Relaxed structures from a DFT study of an O vacancy holding one H in amorphous InGaZnO4 of low density (4.75 g/cm³)

They can include metastable forms and reference structures, such as a clean host or a free molecule. Learned potentials proposed many of the starting structures, and made any amorphous part.

A periodic cell (Ga24HIn24O95Zn24, charge +1), relaxed in HSE06:
168
Lattice="13.9184 0 0 0 13.9184 0 0 0 13.9184" pbc="T T T"
O 6.257 2.191 0.04
O 1.468 6.181 0.238
Ga 10.401 10.61 0.312
In 0.087 4.406 0.368
O 0.822 0.403 0.622
O 13.436 8.604 0.596
O 12.214 11.162 0.562
O 5.786 11.761 0.568
O 11.91 0.13 0.834
In 5.795 0.099 0.869
O 8.972 2.642 0.938
In 0.54 10.403 0.882
O 6.576 5.111 1.132
O 12.764 2.815 1.26
O 10.392 7.117 1.301
In 7.067 10.395 1.359
Ga 13.291 1.076 1.551
Zn 7.242 3.309 1.561
H 8.154 0.326 1.727
O 4.562 7.7 1.69
Zn 10.225 13.686 1.709
In 10.759 2.934 1.836
In 0.57 7.247 1.823
O 2.352 12.109 1.793
O 13.355 5.543 1.921
O 7.355 8.464 1.93
O 1.884 9.016 2.148
O 10.254 10.08 2.158
O 7.357 0.52 2.273
Zn 11.623 6.015 2.385
In 6.329 6.684 2.442
Zn 11.992 11.164 2.497
In 9.273 8.065 2.751
O 13.871 10.996 2.813
Ga 3.565 8.659 2.851
Ga 3.766 12.014 2.947
O 5.136 13.201 2.887
O 7.794 11.579 2.956
O 10.729 4.449 3.181
O 10.787 12.471 3.202
O 13.493 0.543 3.295
O 10.351 1.288 3.267
O 4.507 10.307 3.317
O 7.432 3.235 3.49
Ga 6.852 13.035 3.523
O 8.224 6.277 3.583
In 0.758 12.798 3.581
Ga 9.46 11.104 3.695
O 13.825 7.833 3.766
Zn 0.766 9.504 3.81
O 10.864 7.018 4.032
O 5.471 5.69 4.051
In 8.534 1.693 4.225
Ga 9.781 5.522 4.294
O 9.01 9.351 4.333
O 2.658 12.517 4.423
O 3.459 7.979 4.549
In 11.772 13.844 4.483
Zn 12.237 8.072 4.76
O 7.481 0.021 4.932
In 7.091 4.667 4.924
Ga 5.259 9.936 5.021
O 13.319 12.558 5.165
O 6.274 8.415 5.315
O 1.263 10.161 5.548
O 9.877 11.533 5.452
O 6.777 10.903 5.6
In 4.998 6.746 5.748
Ga 7.863 9.298 5.735
O 9.107 4.816 5.814
O 12.083 9.531 5.931
Ga 2.583 11.472 5.906
O 7.767 2.401 6.13
O 10.746 0.473 6.172
O 3.952 10.297 6.212
In 2.529 8.597 6.342
Zn 13.383 10.99 6.265
Ga 10.55 10.233 6.579
O 6.364 5.477 6.712
Zn 9.69 12.89 6.815
In 6.82 0.702 6.86
O 5.308 13.039 6.945
O 9.046 9.276 7.137
Ga 6.665 11.809 7.208
O 3.765 7.258 7.273
In 8.889 3.576 7.416
O 2.251 12.094 7.574
O 7.981 13.042 7.611
Zn 11.292 1.125 7.852
Zn 3.78 13.129 7.996
O 10.591 11.438 8.075
O 13.591 11.126 8.164
O 1.933 9.053 8.271
O 10.26 2.556 8.435
O 6.924 10.563 8.527
O 6.038 1.305 8.647
Zn 6.472 5.452 8.613
Ga 1.379 10.751 8.643
Zn 8.899 10.438 8.772
Zn 3.6 8.219 9.014
O 7.731 3.812 9.111
Zn 12.274 12.183 9.059
O 12.259 0.239 9.198
O 5.113 4.236 9.375
Ga 6.231 2.833 9.62
O 3.563 13.891 9.695
O 4.265 9.852 9.938
Zn 5.574 0.076 10.09
O 7.207 6.592 10.079
Ga 5.931 10.534 10.056
O 0.581 2.177 10.168
Zn 2.369 1.375 10.276
Zn 9.829 2.885 10.298
O 4.427 7.007 10.263
O 1.708 11.061 10.431
Ga 12.8 1.435 10.489
O 9.947 4.932 10.566
O 9.428 10.145 10.579
O 5.96 12.237 10.745
In 3.936 5.03 10.816
O 11.752 2.858 10.91
O 1.975 5.678 10.909
Zn 2.728 12.634 10.934
O 12.45 11.522 11.008
O 3.107 2.958 11.131
Ga 8.418 5.705 11.127
Ga 5.943 7.552 11.07
O 5.871 1.788 11.218
In 1.106 3.839 11.292
O 6.647 9.265 11.275
Ga 10.822 10.88 11.445
Zn 0.201 10.58 11.538
Zn 3.22 10.007 11.572
In 11.671 4.806 11.7
O 8.838 2.056 11.79
O 13.876 8.644 11.779
O 2.038 0.256 11.992
O 13.117 0.549 12.099
In 8.552 9.075 12.135
O 7.565 4.574 12.317
O 13.61 5.013 12.27
In 1.318 7.094 12.285
O 8.812 7.069 12.446
Ga 7.259 1.522 12.472
O 11.643 6.839 12.523
O 3.619 11.76 12.471
Zn 5.601 12.09 12.613
O 4.608 4.454 12.744
O 2.842 8.499 12.681
In 4.342 2.379 12.792
O 5.743 7.018 12.843
O 10.932 9.469 12.766
O 10.397 12.138 12.758
Ga 0.733 1.204 12.88
Ga 12.467 8.38 12.939
O 7.127 13.672 13.041
Zn 9.066 3.474 13.125
O 1.165 2.938 13.235
O 0.672 11.673 13.206
In 12.476 12.802 13.166
Ga 6.169 5.253 13.299
O 10.55 4.639 13.533
Ga 10.172 6.462 13.569
Zn 8.882 13.081 13.693
Zn 4.162 7.712 13.758
O 8.552 10.344 13.784
In 2.469 12.999 13.813
O 4.008 0.598 13.903

A periodic cell (Ga24HIn24O95Zn24, charge +1), relaxed in r2SCAN:
168
Lattice="13.9184 0 0 0 13.9184 0 0 0 13.9184" pbc="T T T"
O 6.327 2.158 0.124
O 1.526 6.159 0.294
Ga 10.361 10.597 0.299
O 0.25 0.071 0.472
In 0.139 4.37 0.452
O 12.231 11.295 0.483
O 5.823 11.771 0.549
O 13.338 8.551 0.66
O 11.351 0.405 0.764
In 6.066 0.046 0.877
In 0.409 10.376 0.86
O 9.036 2.526 0.969
O 6.641 5.054 1.218
O 12.758 2.843 1.26
O 10.403 7.148 1.329
In 7.045 10.371 1.376
Ga 12.954 1.036 1.493
Zn 7.321 3.227 1.645
O 4.569 7.719 1.726
Zn 9.693 0.325 1.771
In 10.778 3.131 1.837
In 0.617 7.261 1.868
O 2.406 12.383 1.907
O 13.39 5.553 1.988
O 7.35 8.45 2.009
O 7.797 0.202 2.089
O 10.323 10.128 2.14
O 1.881 9.075 2.162
Zn 11.688 6.14 2.44
Zn 11.956 11.429 2.421
In 6.34 6.67 2.504
In 9.288 8.109 2.787
Ga 3.583 8.764 2.84
O 13.814 11.063 2.785
O 5.301 13.309 2.913
O 7.775 11.467 3.028
Ga 3.859 12.208 3.024
O 10.585 12.643 2.991
O 13.343 0.486 3.183
O 10.786 4.577 3.226
O 10.437 1.49 3.345
O 4.523 10.421 3.294
In 0.785 12.87 3.516
Ga 7.066 13.109 3.475
O 7.552 3.165 3.554
O 8.235 6.309 3.669
Ga 9.506 11.152 3.654
O 13.857 7.893 3.8
Zn 0.745 9.599 3.81
O 5.484 5.646 4.112
O 10.885 7.099 4.076
Ga 9.807 5.591 4.362
O 9.13 9.412 4.385
In 11.656 13.82 4.432
In 8.755 1.776 4.523
O 2.693 12.65 4.481
O 3.578 8.096 4.556
Zn 12.259 8.175 4.769
O 7.6 0.064 4.966
In 7.115 4.61 4.968
Ga 5.275 9.964 4.985
O 13.29 12.622 5.119
O 6.332 8.448 5.263
O 10.113 11.667 5.361
O 1.297 10.252 5.534
O 6.793 10.934 5.607
Ga 7.896 9.357 5.723
O 9.17 4.721 5.819
In 5.084 6.788 5.783
Ga 2.629 11.555 5.925
O 12.145 9.588 5.978
O 10.513 0.608 6.064
O 4.005 10.373 6.224
O 7.66 2.484 6.256
In 2.579 8.667 6.333
Zn 13.41 11.09 6.251
Ga 10.597 10.318 6.562
O 6.458 5.512 6.78
Zn 9.592 12.913 6.751
In 6.786 0.686 6.876
O 5.27 13.04 6.957
O 9.069 9.417 7.132
Ga 6.6 11.772 7.238
O 3.827 7.321 7.287
In 8.802 3.674 7.544
O 2.258 12.117 7.617
O 7.935 12.998 7.63
Zn 11.141 1.092 7.794
O 10.58 11.532 8.056
Zn 3.795 13.118 8.078
O 13.576 11.171 8.159
O 1.938 9.063 8.266
O 10.166 2.527 8.466
O 6.906 10.519 8.543
Ga 1.358 10.757 8.644
O 6.053 1.293 8.702
Zn 6.383 5.492 8.681
Zn 8.9 10.575 8.79
Zn 3.603 8.229 9.036
O 12.247 0.275 9.067
Zn 12.239 12.21 9.061
O 7.697 3.873 9.277
O 5.049 4.221 9.388
Ga 6.194 2.837 9.664
O 3.616 13.864 9.787
O 4.244 9.857 9.958
Zn 5.644 0.05 10.143
Ga 5.929 10.494 10.087
O 0.624 2.115 10.189
O 7.176 6.557 10.157
Zn 9.859 2.836 10.337
O 4.415 6.978 10.274
Zn 2.397 1.319 10.351
Ga 12.803 1.441 10.375
O 1.679 11.038 10.437
H 9.313 13.094 10.403
O 9.424 10.108 10.583
O 9.936 4.861 10.664
O 6.098 12.213 10.748
O 11.807 2.884 10.865
In 3.937 4.997 10.908
Zn 2.725 12.573 10.938
O 1.966 5.611 10.965
O 12.422 11.549 11.018
Ga 5.906 7.52 11.142
O 3.112 2.901 11.209
Ga 8.364 5.593 11.165
O 5.875 1.806 11.265
O 6.62 9.229 11.327
In 1.108 3.759 11.38
Ga 10.811 10.876 11.456
Zn 3.187 9.968 11.608
Zn 0.173 10.602 11.583
O 8.924 1.983 11.836
In 11.689 4.777 11.771
O 13.862 8.629 11.82
Zn 8.766 13.137 11.85
O 13.021 0.514 11.972
O 2.025 0.176 12.082
In 8.56 8.988 12.131
In 1.3 7.054 12.316
O 7.553 4.447 12.388
O 13.638 4.991 12.361
O 3.734 11.711 12.402
Ga 7.277 1.597 12.502
O 11.596 6.799 12.542
O 8.765 6.968 12.501
Zn 5.666 12.09 12.604
O 2.866 8.423 12.668
O 4.608 4.373 12.841
O 10.944 9.462 12.773
O 10.243 12.091 12.834
Ga 0.624 1.067 12.88
In 4.338 2.285 12.867
O 5.715 6.928 12.9
O 7.256 13.687 12.891
Ga 12.444 8.335 12.959
Zn 9.117 3.412 13.169
O 1.031 11.413 13.194
In 12.173 13.032 13.221
O 1.122 2.784 13.312
Ga 6.176 5.174 13.391
Ga 10.141 6.426 13.63
O 10.564 4.594 13.663
Zn 4.133 7.655 13.809
O 8.543 10.175 13.832
In 2.582 12.858 13.799
O 4.168 0.453 13.894

A periodic cell (Ga24HIn24O95Zn24, charge +1), relaxed in HSE06:
168
Lattice="13.9184 0 0 0 13.9184 0 0 0 13.9184" pbc="T T T"
O 6.335 2.164 0.095
O 1.478 6.168 0.292
Ga 10.402 10.582 0.308
O 0.203 0.084 0.517
In 0.091 4.375 0.459
O 12.232 11.327 0.517
O 5.895 11.778 0.53
O 13.345 8.575 0.662
O 11.329 0.428 0.836
In 6.096 0.058 0.858
In 0.415 10.388 0.866
O 8.989 2.65 0.999
O 6.589 5.118 1.18
O 12.713 2.859 1.318
O 10.402 7.125 1.333
In 7.093 10.371 1.353
Ga 12.946 1.065 1.546
Zn 7.259 3.317 1.616
O 4.58 7.783 1.717
Zn 9.718 0.204 1.879
In 10.737 3.08 1.903
In 0.593 7.265 1.863
O 2.406 12.417 1.898
O 13.381 5.557 1.995
O 7.366 8.452 1.974
O 7.796 0.216 2.126
O 1.87 9.073 2.152
O 10.328 10.13 2.155
Zn 11.665 6.092 2.458
In 6.319 6.706 2.48
Zn 11.96 11.401 2.461
In 9.283 8.081 2.775
Ga 3.564 8.776 2.845
O 13.834 11.072 2.781
O 5.285 13.294 2.871
O 7.79 11.464 3.007
Ga 3.836 12.216 3.027
O 10.602 12.622 3.068
O 13.337 0.512 3.233
O 10.756 4.547 3.267
O 4.487 10.434 3.323
O 10.351 1.475 3.406
O 7.38 3.215 3.539
In 0.771 12.88 3.522
Ga 7.024 13.067 3.459
O 8.221 6.298 3.642
Ga 9.494 11.113 3.685
O 13.858 7.883 3.796
Zn 0.74 9.59 3.797
O 5.455 5.704 4.073
O 10.871 7.08 4.086
In 8.548 1.761 4.36
Ga 9.784 5.592 4.375
O 9.072 9.368 4.363
O 3.511 8.085 4.544
O 2.669 12.652 4.478
In 11.676 13.824 4.482
Zn 12.274 8.112 4.797
O 7.507 0.053 4.938
In 7.073 4.684 4.952
Ga 5.259 9.978 5.003
O 13.29 12.582 5.098
O 6.284 8.447 5.28
O 10.059 11.579 5.398
O 1.284 10.241 5.526
O 6.79 10.914 5.617
Ga 7.871 9.32 5.727
O 9.089 4.805 5.846
In 5.006 6.796 5.753
Ga 2.602 11.547 5.916
O 12.133 9.538 5.993
O 10.661 0.491 6.166
O 7.7 2.433 6.21
O 3.971 10.364 6.216
Zn 13.392 11.055 6.248
In 2.542 8.669 6.328
Ga 10.581 10.244 6.582
O 6.356 5.517 6.74
Zn 9.669 12.865 6.816
In 6.799 0.675 6.87
O 5.291 13.028 6.986
O 9.053 9.332 7.13
Ga 6.638 11.78 7.236
O 3.755 7.298 7.257
In 8.848 3.607 7.476
O 2.253 12.125 7.601
O 7.962 13.012 7.598
Zn 11.248 1.129 7.831
O 13.588 11.176 8.147
O 10.587 11.45 8.076
Zn 3.779 13.139 8.058
O 1.929 9.075 8.259
O 10.237 2.565 8.445
O 6.933 10.529 8.542
Zn 6.407 5.462 8.643
Ga 1.361 10.767 8.639
O 6.036 1.288 8.671
Zn 8.918 10.489 8.804
Zn 3.593 8.211 9.012
O 12.292 0.264 9.124
Zn 12.255 12.193 9.075
O 7.699 3.839 9.169
O 5.058 4.208 9.383
Ga 6.206 2.829 9.623
O 3.597 13.871 9.781
O 4.27 9.829 9.944
Zn 5.63 0.058 10.124
O 7.191 6.551 10.125
Ga 5.938 10.499 10.068
O 0.624 2.123 10.242
O 4.42 6.959 10.25
Zn 9.873 2.875 10.315
Zn 2.392 1.325 10.376
Ga 12.809 1.44 10.428
O 1.698 11.045 10.428
H 9.329 13.095 10.395
O 9.952 4.901 10.624
O 9.456 10.098 10.61
O 6.084 12.215 10.732
O 11.805 2.89 10.869
In 3.939 4.986 10.879
Zn 2.723 12.585 10.95
O 1.977 5.592 11.001
O 12.445 11.514 10.999
Ga 5.915 7.523 11.088
O 5.904 1.812 11.238
O 3.114 2.893 11.25
Ga 8.401 5.646 11.156
O 6.642 9.226 11.29
In 1.12 3.752 11.433
Ga 10.846 10.871 11.475
Zn 3.203 9.974 11.582
Zn 0.199 10.611 11.589
In 11.693 4.792 11.741
O 8.932 2.032 11.832
O 13.916 8.623 11.831
Zn 8.802 13.137 11.861
O 13.004 0.526 12.033
O 2.009 0.165 12.123
In 8.555 9.006 12.125
In 1.35 7.063 12.325
O 7.58 4.505 12.37
O 13.622 4.952 12.37
O 3.748 11.712 12.401
Ga 7.298 1.607 12.479
O 11.632 6.818 12.522
O 8.81 7.009 12.479
O 2.903 8.427 12.649
Zn 5.676 12.101 12.592
O 4.641 4.385 12.795
O 11 9.477 12.79
O 10.279 12.098 12.841
Ga 0.619 1.061 12.928
In 4.389 2.298 12.857
O 5.742 6.969 12.858
Ga 12.488 8.339 12.947
O 7.285 13.708 12.888
Zn 9.126 3.454 13.174
O 1.059 11.409 13.214
Ga 6.186 5.219 13.341
In 12.154 13.075 13.295
O 1.09 2.782 13.361
O 10.586 4.628 13.606
Ga 10.181 6.449 13.608
Zn 4.193 7.712 13.793
O 8.587 10.172 13.823
In 2.623 12.85 13.798
O 4.209 0.452 13.863

A periodic cell (Ga24HIn24O95Zn24, charge +1), relaxed in r2SCAN:
168
Lattice="13.9184 0 0 0 13.9184 0 0 0 13.9184" pbc="T T T"
O 6.323 2.158 0.067
O 8.779 10.295 0.085
O 1.541 6.163 0.287
In 0.153 4.367 0.45
O 0.278 0.079 0.521
Ga 10.598 10.245 0.535
O 12.129 11.375 0.537
O 5.88 11.746 0.54
O 13.352 8.592 0.648
O 11.332 0.425 0.807
In 6.026 0.058 0.875
O 8.987 2.555 0.912
In 0.464 10.391 0.868
O 12.743 2.846 1.229
O 6.591 5.071 1.179
O 10.439 7.293 1.274
In 7.071 10.372 1.424
Ga 12.966 1.049 1.499
Zn 7.271 3.248 1.576
O 4.606 7.779 1.718
Zn 9.702 0.264 1.835
In 10.747 3.113 1.75
In 0.626 7.273 1.847
O 7.404 8.433 1.945
O 2.421 12.366 1.9
O 13.387 5.573 1.96
O 7.798 0.187 2.082
O 1.898 9.091 2.147
Zn 11.671 6.164 2.355
O 10.529 10.013 2.379
In 6.341 6.678 2.47
Zn 12.008 11.523 2.512
In 9.294 8.073 2.842
O 13.852 11.092 2.765
Ga 3.59 8.77 2.854
O 5.312 13.286 2.903
Ga 3.865 12.194 3.024
O 10.76 4.593 3.103
O 7.825 11.445 3.061
O 10.563 12.642 3.062
O 13.344 0.519 3.201
O 4.545 10.419 3.325
O 10.409 1.507 3.351
O 7.457 3.178 3.49
In 0.805 12.902 3.503
Ga 7.077 13.079 3.461
O 8.236 6.286 3.631
Ga 9.538 11.102 3.739
O 13.85 7.909 3.765
Zn 0.747 9.605 3.791
O 5.474 5.667 4.074
O 10.892 7.063 4.056
Ga 9.819 5.549 4.307
In 8.658 1.782 4.411
O 9.074 9.368 4.427
O 3.508 8.036 4.531
O 2.704 12.657 4.477
In 11.667 13.868 4.459
Zn 12.251 8.171 4.736
O 7.588 0.051 4.946
In 7.095 4.622 4.932
Ga 5.307 10.003 5.024
O 13.281 12.6 5.072
O 6.304 8.448 5.288
O 10.111 11.602 5.436
O 1.29 10.254 5.51
O 9.165 4.69 5.75
O 6.834 10.922 5.666
In 5.041 6.779 5.755
Ga 7.884 9.31 5.791
Ga 2.623 11.543 5.909
O 12.157 9.551 5.986
O 10.576 0.557 6.125
O 7.649 2.481 6.189
O 3.984 10.345 6.213
Zn 13.406 11.079 6.222
In 2.544 8.646 6.307
Ga 10.616 10.255 6.62
O 6.451 5.525 6.734
In 6.789 0.689 6.845
Zn 9.657 12.879 6.824
O 5.307 13.012 6.961
O 9.1 9.307 7.167
O 3.773 7.278 7.256
Ga 6.675 11.798 7.285
In 8.845 3.621 7.462
O 2.266 12.112 7.595
O 7.977 13.058 7.655
Zn 11.185 1.099 7.83
O 13.599 11.185 8.12
O 10.582 11.464 8.115
Zn 3.811 13.099 8.054
O 1.905 9.048 8.238
O 10.247 2.585 8.441
O 6.021 1.328 8.637
Zn 6.449 5.466 8.634
O 6.967 10.511 8.56
Ga 1.371 10.756 8.627
Zn 8.938 10.396 8.834
Zn 3.56 8.184 8.999
O 12.203 0.244 9.147
Zn 12.276 12.178 9.078
O 7.748 3.837 9.195
O 5.098 4.22 9.355
Ga 6.24 2.839 9.634
O 3.54 13.907 9.722
O 4.22 9.813 9.885
Ga 5.883 10.497 10.034
Zn 5.56 0.114 10.075
O 7.165 6.57 10.104
O 0.564 2.124 10.191
Zn 2.316 1.313 10.32
Zn 9.807 2.951 10.29
O 4.354 6.947 10.259
Ga 12.749 1.449 10.428
O 1.732 11.048 10.412
O 9.546 9.964 10.586
O 5.831 12.25 10.602
O 9.937 4.963 10.662
In 3.925 4.948 10.843
O 11.748 2.897 10.888
O 1.957 5.576 10.934
Zn 2.799 12.579 10.925
O 12.523 11.437 10.957
Ga 5.863 7.492 11.082
O 5.902 1.797 11.228
O 3.099 2.876 11.178
Ga 8.401 5.758 11.18
O 6.55 9.194 11.252
In 1.095 3.741 11.391
Ga 10.92 10.788 11.438
Zn 3.206 9.962 11.551
Zn 0.251 10.581 11.574
O 8.888 2.097 11.783
In 11.676 4.783 11.789
O 0.041 8.593 11.785
O 13.008 0.536 12.025
O 2.016 0.162 12.072
H 7.46 11.154 12.086
In 8.434 9.191 12.183
In 1.393 7.034 12.294
O 7.566 4.59 12.359
O 13.632 4.966 12.373
O 3.742 11.685 12.419
O 10.291 12.277 12.378
Ga 7.321 1.543 12.463
O 11.624 6.808 12.517
O 8.776 7.152 12.486
Zn 5.686 12.005 12.541
Zn 8.445 12.311 12.628
O 2.895 8.454 12.666
In 4.356 2.279 12.828
O 4.606 4.372 12.784
O 11.079 9.465 12.821
Ga 0.636 1.048 12.912
O 5.712 6.965 12.868
Ga 12.549 8.294 12.908
O 7.171 13.685 12.94
Zn 9.051 3.501 13.135
O 1.026 11.427 13.194
In 12.045 13.08 13.205
O 1.14 2.773 13.325
Ga 6.144 5.21 13.348
Ga 10.139 6.527 13.59
O 10.508 4.677 13.662
Zn 4.18 7.726 13.802
In 2.59 12.86 13.79
O 4.133 0.478 13.914

A periodic cell (Ga24HIn24O95Zn24, charge +1), relaxed in HSE06:
168
Lattice="13.9184 0 0 0 13.9184 0 0 0 13.9184" pbc="T T T"
O 6.338 2.168 0.05
O 8.738 10.251 0.038
O 1.476 6.202 0.285
In 0.111 4.388 0.448
Ga 10.524 10.287 0.526
O 11.816 11.607 0.506
O 5.931 11.752 0.524
O 13.496 8.775 0.646
O 0.463 0.204 0.68
In 6.056 0.064 0.852
O 11.326 0.564 0.888
In 0.939 10.407 0.925
O 8.979 2.669 0.955
O 6.569 5.114 1.143
O 12.764 2.862 1.342
O 10.43 7.244 1.306
In 7.09 10.356 1.404
Ga 13.039 1.069 1.567
Zn 7.241 3.317 1.555
O 4.621 7.753 1.713
O 2.541 12.01 1.688
In 10.754 2.972 1.85
In 0.547 7.3 1.829
O 13.354 5.59 1.947
Zn 9.74 0.124 1.962
O 7.401 8.434 1.964
O 7.794 0.196 2.131
O 1.943 9.022 2.22
Zn 11.615 6.062 2.379
O 10.509 9.99 2.363
Zn 12.042 11.468 2.422
In 6.343 6.673 2.465
O 13.903 11.119 2.694
In 9.287 8.035 2.843
O 5.277 13.217 2.848
Ga 3.631 8.692 2.897
Ga 3.871 12.068 2.923
O 7.854 11.433 3.028
O 10.607 12.586 3.112
O 10.724 4.504 3.156
O 13.29 0.498 3.284
O 4.582 10.344 3.338
O 10.309 1.445 3.444
Ga 7.023 13.014 3.443
O 7.291 3.2 3.482
O 8.224 6.252 3.608
In 0.698 12.874 3.621
O 13.802 7.905 3.755
Zn 0.676 9.598 3.783
Ga 9.548 11.052 3.752
O 5.459 5.7 4.067
O 10.862 7.003 4.078
In 8.444 1.735 4.264
Ga 9.785 5.505 4.323
O 2.647 12.57 4.344
O 9.053 9.324 4.421
In 11.624 13.816 4.533
O 3.484 7.979 4.562
Zn 12.225 8.084 4.778
O 7.462 0.022 4.92
In 7.052 4.645 4.939
Ga 5.32 9.98 5.049
O 13.221 12.524 5.122
O 6.285 8.425 5.349
O 1.271 10.225 5.494
O 10.064 11.544 5.465
O 6.841 10.895 5.67
O 9.082 4.746 5.791
In 4.995 6.763 5.764
Ga 7.882 9.273 5.801
Ga 2.601 11.522 5.851
O 12.129 9.479 6.019
O 7.667 2.425 6.147
O 3.955 10.336 6.173
O 10.699 0.447 6.259
In 2.527 8.638 6.311
Zn 13.383 10.989 6.258
Ga 10.597 10.206 6.638
O 6.368 5.495 6.723
In 6.774 0.675 6.839
Zn 9.699 12.831 6.904
O 5.307 12.994 6.976
O 9.092 9.242 7.174
O 3.728 7.265 7.258
Ga 6.692 11.798 7.275
In 8.875 3.536 7.41
O 2.251 12.122 7.524
O 7.975 13.068 7.633
Zn 11.284 1.135 7.901
Zn 3.773 13.126 8.015
O 13.608 11.198 8.127
O 10.582 11.405 8.134
O 1.903 9.07 8.224
O 10.303 2.62 8.436
O 6.976 10.515 8.549
O 5.981 1.334 8.603
Zn 6.486 5.441 8.618
Ga 1.377 10.774 8.614
Zn 8.938 10.323 8.846
Zn 3.557 8.183 8.991
O 7.752 3.796 9.118
Zn 12.29 12.181 9.099
O 12.249 0.253 9.243
O 5.108 4.229 9.363
Ga 6.236 2.837 9.596
O 3.514 0.005 9.696
O 4.234 9.81 9.877
Ga 5.888 10.512 10.015
Zn 5.535 0.127 10.055
O 7.188 6.565 10.088
O 0.567 2.159 10.23
Zn 2.321 1.347 10.336
Zn 9.838 2.998 10.285
O 4.353 6.955 10.268
O 1.735 11.066 10.393
Ga 12.77 1.48 10.507
O 9.973 5.024 10.603
O 9.559 9.941 10.602
O 5.864 12.266 10.577
In 3.93 4.958 10.831
O 11.755 2.927 10.914
O 12.523 11.408 10.927
Zn 2.765 12.607 10.907
O 1.977 5.593 10.983
Ga 5.882 7.498 11.04
O 5.923 1.813 11.203
O 3.112 2.894 11.209
Ga 8.444 5.791 11.172
O 6.57 9.195 11.208
In 1.113 3.763 11.427
Ga 10.928 10.797 11.435
Zn 3.209 9.981 11.532
Zn 0.255 10.632 11.599
In 11.694 4.857 11.747
O 8.913 2.136 11.796
O 0.084 8.622 11.779
O 1.996 0.196 12.075
O 12.995 0.599 12.148
H 7.424 11.133 12.064
In 8.427 9.175 12.154
O 10.225 12.383 12.157
O 7.609 4.628 12.347
In 1.411 7.076 12.308
Ga 7.337 1.583 12.442
O 13.623 4.954 12.367
O 3.758 11.717 12.37
Zn 8.39 12.359 12.436
O 8.84 7.174 12.461
Zn 5.687 12.006 12.526
O 11.726 6.886 12.575
O 2.899 8.51 12.715
In 4.402 2.314 12.823
O 4.649 4.397 12.752
O 5.746 7.003 12.836
O 11.118 9.525 12.847
O 7.179 13.727 12.921
Ga 0.66 1.072 12.998
Ga 12.623 8.401 12.956
Zn 9.1 3.541 13.155
O 1.036 11.483 13.191
In 11.793 13.248 13.185
Ga 6.177 5.25 13.306
O 1.129 2.818 13.35
O 10.549 4.734 13.574
Ga 10.208 6.57 13.574
In 2.642 12.905 13.741
Zn 4.226 7.748 13.786
O 4.163 0.509 13.903
